Relaxed structures from a DFT study of Ta on Mo's site beside a vacancy of S in free-standing monolayer 2H-MoS2

They can include metastable forms and reference structures, such as a clean host or a free molecule. Learned potentials proposed many of the starting structures, and made any amorphous part.

A slab (Mo35S71Ta, charge -1), relaxed in rev-vdW-DF2:
107
Lattice="19.0201 0 0 -9.5101 16.4719 0 0 0 19" pbc="T T F"
S 0 1.863 7.835
S 3.172 1.851 7.947
S 15.848 1.851 7.947
S -1.601 4.573 7.936
S 1.601 4.573 7.936
S -7.918 15.533 7.93
S 7.919 15.534 7.931
S 6.342 1.837 8.008
S 9.51 1.835 8.023
S 12.678 1.837 8.008
S 4.761 4.582 8.005
S 7.926 4.578 8.027
S 11.094 4.578 8.028
S 14.26 4.582 8.005
S -3.175 7.322 8.003
S 0 7.333 7.982
S 3.175 7.322 8.003
S 6.342 7.323 8.026
S 9.51 7.321 8.033
S 12.678 7.322 8.026
S -4.755 10.063 8.019
S -1.587 10.07 8.007
S 1.587 10.07 8.007
S 4.755 10.063 8.019
S 7.924 10.064 8.026
S 11.096 10.064 8.026
S -6.338 12.802 8.005
S -3.168 12.81 8.01
S 0 12.813 8.011
S 3.168 12.81 8.01
S 6.338 12.802 8.005
S 9.51 12.803 8.009
S -4.744 15.554 7.988
S -1.581 15.559 8.01
S 1.581 15.559 8.01
S 4.744 15.555 7.989
Mo 3.16 0.023 9.519
Mo 15.86 0.023 9.519
Ta 0 0.068 9.465
Mo -1.53 2.734 9.456
Mo 1.53 2.735 9.456
Mo 0 5.466 9.511
Mo 6.336 0.002 9.569
Mo 9.51 0 9.583
Mo 12.685 0.002 9.569
Mo 4.735 2.748 9.557
Mo 7.918 2.745 9.588
Mo 11.101 2.745 9.589
Mo 14.285 2.749 9.557
Mo -3.157 5.48 9.556
Mo 3.156 5.48 9.556
Mo 6.333 5.49 9.588
Mo 9.51 5.49 9.598
Mo 12.687 5.49 9.588
Mo -4.747 8.232 9.586
Mo -1.583 8.23 9.565
Mo 1.583 8.23 9.564
Mo 4.747 8.232 9.586
Mo 7.922 8.237 9.597
Mo 11.098 8.237 9.597
Mo -6.335 10.984 9.587
Mo -3.168 10.981 9.58
Mo 0 10.98 9.575
Mo 3.168 10.981 9.58
Mo 6.335 10.984 9.587
Mo 9.51 10.985 9.588
Mo -7.924 13.729 9.56
Mo -4.758 13.731 9.569
Mo -1.585 13.728 9.577
Mo 1.585 13.728 9.578
Mo 4.758 13.731 9.569
Mo 7.924 13.729 9.56
S 3.066 1.836 11.075
S 6.31 1.829 11.139
S 12.71 1.829 11.139
S 15.954 1.836 11.076
S -1.528 4.5 11.081
S 1.528 4.5 11.081
S 4.729 4.565 11.136
S 14.291 4.565 11.137
S -3.15 7.299 11.138
S 0 7.282 11.109
S 3.15 7.299 11.138
S -1.581 10.056 11.14
S 1.581 10.056 11.141
S -6.345 12.83 11.141
S -3.175 12.818 11.142
S 0 12.811 11.144
S 3.175 12.818 11.142
S 6.346 12.83 11.141
S 9.51 12.834 11.136
S -7.946 15.62 11.098
S -4.784 15.579 11.116
S -1.594 15.559 11.143
S 1.594 15.559 11.144
S 4.784 15.579 11.117
S 7.947 15.62 11.098
S 9.51 1.828 11.153
S 7.916 4.572 11.159
S 11.104 4.572 11.159
S 6.329 7.318 11.158
S 9.51 7.322 11.165
S 12.691 7.318 11.159
S -4.748 10.066 11.152
S 4.748 10.066 11.152
S 7.922 10.076 11.158
S 11.098 10.075 11.158

A slab (Mo35S71Ta, charge -2, net moment 1 μB), relaxed in rev-vdW-DF2:
107
Lattice="19.0201 0 0 -9.5101 16.4719 0 0 0 19" pbc="T T F"
S 0 1.88 7.833
S 3.208 1.833 7.922
S 15.812 1.834 7.922
S -1.596 4.595 7.928
S 1.595 4.595 7.928
S -7.927 15.545 7.949
S 7.927 15.545 7.949
S 6.355 1.829 8.001
S 9.51 1.83 8.02
S 12.665 1.829 8.001
S 4.764 4.582 7.998
S 7.929 4.578 8.025
S 11.091 4.578 8.025
S 14.256 4.582 7.998
S -3.175 7.328 8.003
S 0 7.334 7.986
S 3.175 7.328 8.003
S 6.343 7.327 8.028
S 9.51 7.327 8.037
S 12.677 7.327 8.028
S -4.756 10.068 8.026
S -1.586 10.071 8.013
S 1.586 10.071 8.013
S 4.756 10.068 8.026
S 7.926 10.072 8.036
S 11.094 10.072 8.036
S -6.341 12.809 8.015
S -3.166 12.806 8.014
S 0 12.808 8.015
S 3.166 12.806 8.014
S 6.341 12.809 8.015
S 9.51 12.814 8.024
S -4.736 15.546 7.986
S 4.737 15.546 7.986
S -1.577 15.551 8.009
S 1.578 15.551 8.009
Mo 1.593 2.713 9.423
Mo 17.427 2.714 9.422
Mo 3.177 0.019 9.518
Mo 15.844 0.02 9.518
Ta 0 0.109 9.492
Mo 4.749 2.738 9.546
Mo 14.271 2.738 9.545
Mo -3.159 5.481 9.545
Mo 0 5.47 9.511
Mo 3.158 5.481 9.545
Mo 7.923 2.741 9.585
Mo 11.097 2.741 9.585
Mo 6.336 5.488 9.584
Mo 9.51 5.49 9.597
Mo 12.685 5.488 9.584
Mo -4.748 8.234 9.588
Mo -1.581 8.233 9.568
Mo 1.581 8.233 9.568
Mo 4.748 8.234 9.588
Mo 7.922 8.241 9.602
Mo 11.098 8.241 9.602
Mo -6.335 10.989 9.595
Mo -3.166 10.982 9.587
Mo 0 10.979 9.582
Mo 3.166 10.982 9.587
Mo 6.335 10.99 9.595
Mo 9.51 10.993 9.599
Mo -7.923 13.738 9.573
Mo -4.751 13.73 9.574
Mo -1.583 13.724 9.581
Mo 1.584 13.724 9.581
Mo 4.752 13.73 9.574
Mo 7.923 13.738 9.572
Mo -3.167 16.469 9.567
Mo 0 16.468 9.582
Mo 3.167 16.469 9.567
S 3.083 1.827 11.079
S 6.315 1.825 11.136
S 12.705 1.825 11.136
S 15.937 1.828 11.078
S -1.542 4.478 11.06
S 1.541 4.479 11.06
S 4.728 4.559 11.124
S 14.292 4.559 11.124
S -3.149 7.294 11.137
S 0 7.278 11.112
S 3.149 7.294 11.137
S -1.58 10.054 11.147
S 1.58 10.054 11.147
S -6.341 12.836 11.149
S -3.172 12.817 11.148
S 0 12.809 11.149
S 3.172 12.817 11.148
S 6.342 12.836 11.15
S 9.51 12.845 11.148
S -7.94 15.637 11.11
S -4.775 15.577 11.117
S -1.591 15.557 11.144
S 1.591 15.557 11.145
S 4.776 15.577 11.118
S 7.94 15.637 11.11
S 9.51 1.825 11.151
S 7.916 4.569 11.156
S 11.104 4.57 11.156
S 6.328 7.315 11.158
S 9.51 7.322 11.167
S 12.692 7.315 11.158
S -4.747 10.066 11.157
S 4.747 10.066 11.157
S 7.921 10.078 11.165
S 11.099 10.078 11.165
